Relaxed surfaces of ThCo2Ni3 (Cmmm)

Miller indices refer to the conventional cell with roughly a = 4.8 Å, b = 8.7 Å, c = 4.0 Å. A slab's termination, or an adsorbate's site, needn't be the most stable one. Unless it was free, the lattice is the bulk crystal's, which may come from another functional.

A (010) slab (4 Co, 6 Ni and 2 Th atoms, net moment 8.5 μB), relaxed in r2SCAN with the first 6 atoms held:
12
Lattice="4.0122 0 0 0 4.7536 0 0 0 22.892" pbc="T T F"
Ni 0 0 6.713
Co 2.006 1.134 7.33
Co 2.006 3.62 7.33
Ni 0 2.377 7.66
Th 0 0 9.451
Ni 2.006 2.377 9.451
Ni 0 2.377 10.966
Co 2.006 1.209 11.666
Co 2.006 3.545 11.666
Ni 0 0 12.36
Ni 2.006 0 13.728
Th 0 2.377 13.733

A (010) slab with N added as an adsorbate (8 Co, 1 N, 12 Ni and 4 Th atoms, net moment 18.1 μB), relaxed in r2SCAN with the first 12 atoms held:
25
Lattice="4.0122 4.7536 0 -4.0122 4.7536 0 0 0 22.892" pbc="T T F"
Ni 0 0 6.713
Ni 0 4.754 6.713
Co -2.006 3.62 7.33
Co 2.006 3.62 7.33
Co -2.006 5.887 7.33
Co 2.006 5.887 7.33
Ni 0 2.377 7.66
Ni 0 7.13 7.66
Th 0 0 9.451
Ni -2.006 2.377 9.451
Ni 2.006 2.377 9.451
Th 0 4.754 9.451
Ni -0.004 2.377 11.065
Ni 0.008 7.13 11.065
Co -2.004 5.912 11.608
Co 2.008 3.529 11.693
Co -2.004 3.565 11.693
Co 2.008 5.966 11.673
Ni 0.028 4.736 12.334
Ni 3.989 4.737 12.335
Ni 2.009 4.886 13.729
Ni -2.003 4.746 13.751
Th 0.091 2.366 13.971
Th -0.084 7.12 13.97
N -2.002 6.328 14.727

A (010) slab with N added as an adsorbate (8 Co, 1 N, 12 Ni and 4 Th atoms, net moment 16.4 μB), relaxed in r2SCAN with the first 12 atoms held:
25
Lattice="4.0122 4.7536 0 -4.0122 4.7536 0 0 0 22.892" pbc="T T F"
Ni 0 0 6.713
Ni 0 4.754 6.713
Co -2.006 3.62 7.33
Co 2.006 3.62 7.33
Co -2.006 5.887 7.33
Co 2.006 5.887 7.33
Ni 0 2.377 7.66
Ni 0 7.13 7.66
Th 0 0 9.451
Ni -2.006 2.377 9.451
Ni 2.006 2.377 9.451
Th 0 4.754 9.451
Ni 0 2.411 10.996
Ni 0 7.096 10.996
Co -2.045 3.55 11.649
Co 2.045 3.55 11.649
Co -2.045 5.957 11.649
Co 2.045 5.957 11.649
Ni 0 4.754 12.23
Ni 0 -0.001 12.487
Ni -1.888 4.754 13.743
Ni 1.888 4.754 13.743
Th 0 2.427 13.838
Th 0 7.079 13.837
N 0 4.752 14.289
